Relaxed surfaces of MoZn3N4 (P-43m)

Miller indices refer to the conventional cell with roughly a = 4.6 Å. A slab's termination, or an adsorbate's site, needn't be the most stable one. Unless it was free, the lattice is the bulk crystal's, which may come from another functional.

A (100) slab (2 Mo, 8 N and 6 Zn atoms), relaxed in r2SCAN:
16
Lattice="4.5829 0 0 0 4.5829 0 0 0 23.7458" pbc="T T F"
Zn 2.291 0 7.869
N 3.576 1.125 8.495
N 1.007 3.458 8.495
Mo 0 0 9.584
Zn 2.291 2.291 9.579
N 1.092 1.081 10.664
N 3.491 3.502 10.664
Zn 2.291 0 11.885
Zn 0 2.291 11.861
N 3.502 1.092 13.082
N 1.081 3.491 13.082
Mo 0 0 14.162
Zn 2.291 2.291 14.167
N 1.125 1.007 15.251
N 3.458 3.576 15.251
Zn 0 2.291 15.877

A (100) slab with H added as an adsorbate (1 H, 4 Mo, 16 N and 12 Zn atoms, net moment 1 μB), relaxed in r2SCAN with the first 18 atoms held:
33
Lattice="4.5829 4.5829 0 -4.5829 4.5829 0 0 0 23.7458" pbc="T T F"
Zn -2.291 4.583 6.619
Zn 2.291 4.583 6.619
N -1.007 1.125 7.245
N 1.007 3.458 7.245
N -1.007 5.708 7.245
N 1.007 8.041 7.245
Mo 0 0 8.334
Zn -2.291 2.291 8.329
Zn 2.291 2.291 8.329
Mo 0 4.583 8.334
N -1.092 3.502 9.414
N 3.491 3.502 9.414
N -3.491 5.664 9.414
N 1.092 5.664 9.414
Zn 0 2.291 10.611
Zn -2.291 4.583 10.635
Zn 2.291 4.583 10.635
Zn 0 6.874 10.611
N -3.47 3.477 11.823
N 1.075 3.491 11.845
N -1.116 5.699 11.806
N -1.053 1.069 11.873
Zn 2.345 2.361 12.9
Mo -4.528 4.567 12.902
Mo -0.046 4.599 12.906
Zn 2.257 6.834 12.967
N 1.002 5.632 13.948
N -0.937 8.092 13.926
N -1.182 3.575 14.028
N -3.382 5.704 14.14
Zn -0.001 2.388 14.742
H -2.789 5.14 14.749
Zn 0.015 6.827 15.13

A (100) slab with H added as an adsorbate (1 H, 4 Mo, 16 N and 12 Zn atoms, net moment 0.8 μB), relaxed in r2SCAN with the first 18 atoms held:
33
Lattice="4.5829 4.5829 0 -4.5829 4.5829 0 0 0 23.7458" pbc="T T F"
Zn -2.291 4.583 6.619
Zn 2.291 4.583 6.619
N -1.007 1.125 7.245
N 1.007 3.458 7.245
N -1.007 5.708 7.245
N 1.007 8.041 7.245
Mo 0 0 8.334
Zn -2.291 2.291 8.329
Zn 2.291 2.291 8.329
Mo 0 4.583 8.334
N -1.092 3.502 9.414
N 3.491 3.502 9.414
N -3.491 5.664 9.414
N 1.092 5.664 9.414
Zn 0 2.291 10.611
Zn -2.291 4.583 10.635
Zn 2.291 4.583 10.635
Zn 0 6.874 10.611
N -3.505 3.507 11.843
N 1.118 3.472 11.797
N -1.078 5.659 11.843
N 3.465 5.694 11.797
Zn -2.289 2.294 12.936
Zn 2.289 2.288 12.936
Mo 0.033 4.551 12.91
Mo 4.55 4.614 12.909
N 0.973 1.157 13.907
N -0.974 3.427 13.907
N 3.461 3.574 14.011
N 1.123 5.593 14.012
Zn 0.001 6.875 14.67
Zn -0.003 2.287 15.191
H -0.013 2.289 16.711

A (100) slab (4 Mo, 16 N and 12 Zn atoms), relaxed in r2SCAN with the first 18 atoms held:
32
Lattice="4.5829 4.5829 0 -4.5829 4.5829 0 0 0 23.7458" pbc="T T F"
Zn -2.291 4.583 6.619
Zn 2.291 4.583 6.619
N -1.007 1.125 7.245
N 1.007 3.458 7.245
N -1.007 5.708 7.245
N 1.007 8.041 7.245
Mo 0 0 8.334
Zn -2.291 2.291 8.329
Zn 2.291 2.291 8.329
Mo 0 4.583 8.334
N -1.092 3.502 9.414
N 3.491 3.502 9.414
N -3.491 5.664 9.414
N 1.092 5.664 9.414
Zn 0 2.291 10.611
Zn -2.291 4.583 10.635
Zn 2.291 4.583 10.635
Zn 0 6.874 10.611
N -1.08 1.092 11.827
N 1.08 3.491 11.828
N -1.082 5.677 11.829
N 1.083 8.072 11.828
Zn 2.293 2.297 12.911
Mo -4.581 4.583 12.906
Mo -0.003 4.582 12.908
Zn 2.29 6.87 12.911
N -1.127 3.574 13.996
N 3.459 3.58 13.997
N -3.456 5.591 13.994
N 1.124 5.586 13.998
Zn 0.003 2.293 14.623
Zn 0.002 6.877 14.617

A (100) slab (4 Mo, 16 N and 12 Zn atoms), relaxed in HSE06+D4 with the first 18 atoms held:
32
Lattice="4.5829 4.5829 0 -4.5829 4.5829 0 0 0 23.7458" pbc="T T F"
Zn -2.291 4.583 6.619
Zn 2.291 4.583 6.619
N -1.007 1.125 7.245
N 1.007 3.458 7.245
N -1.007 5.708 7.245
N 1.007 8.041 7.245
Mo 0 0 8.334
Zn -2.291 2.291 8.329
Zn 2.291 2.291 8.329
Mo 0 4.583 8.334
N -1.092 3.502 9.414
N 3.491 3.502 9.414
N -3.491 5.664 9.414
N 1.092 5.664 9.414
Zn 0 2.291 10.611
Zn -2.291 4.583 10.635
Zn 2.291 4.583 10.635
Zn 0 6.874 10.611
N -1.072 1.085 11.823
N 1.072 3.498 11.823
N -1.072 5.668 11.823
N 1.072 8.081 11.823
Mo 0 0 12.888
Zn -2.291 2.291 12.878
Zn 2.291 2.291 12.878
Mo 0 4.583 12.888
N -1.113 3.583 13.962
N 3.47 3.583 13.962
N -3.47 5.582 13.962
N 1.113 5.582 13.962
Zn 0 2.291 14.604
Zn 0 6.874 14.604

A (100) slab with H added as an adsorbate (1 H, 4 Mo, 16 N and 12 Zn atoms, net moment 1 μB), relaxed in HSE06+D4 with the first 18 atoms held:
33
Lattice="4.5829 4.5829 0 -4.5829 4.5829 0 0 0 23.7458" pbc="T T F"
Zn -2.291 4.583 6.619
Zn 2.291 4.583 6.619
N -1.007 1.125 7.245
N 1.007 3.458 7.245
N -1.007 5.708 7.245
N 1.007 8.041 7.245
Mo 0 0 8.334
Zn -2.291 2.291 8.329
Zn 2.291 2.291 8.329
Mo 0 4.583 8.334
N -1.092 3.502 9.414
N 3.491 3.502 9.414
N -3.491 5.664 9.414
N 1.092 5.664 9.414
Zn 0 2.291 10.611
Zn -2.291 4.583 10.635
Zn 2.291 4.583 10.635
Zn 0 6.874 10.611
N -3.48 3.487 11.816
N 1.064 3.501 11.839
N -1.108 5.69 11.798
N -1.045 1.063 11.87
Zn 2.343 2.359 12.864
Mo -4.535 4.562 12.879
Mo -0.047 4.602 12.884
Zn 2.251 6.837 12.94
N 0.989 5.626 13.913
N -0.931 8.099 13.893
N -1.171 3.584 13.992
N -3.392 5.693 14.095
Zn 0.006 2.389 14.708
H -2.792 5.131 14.695
Zn 0.009 6.82 15.124
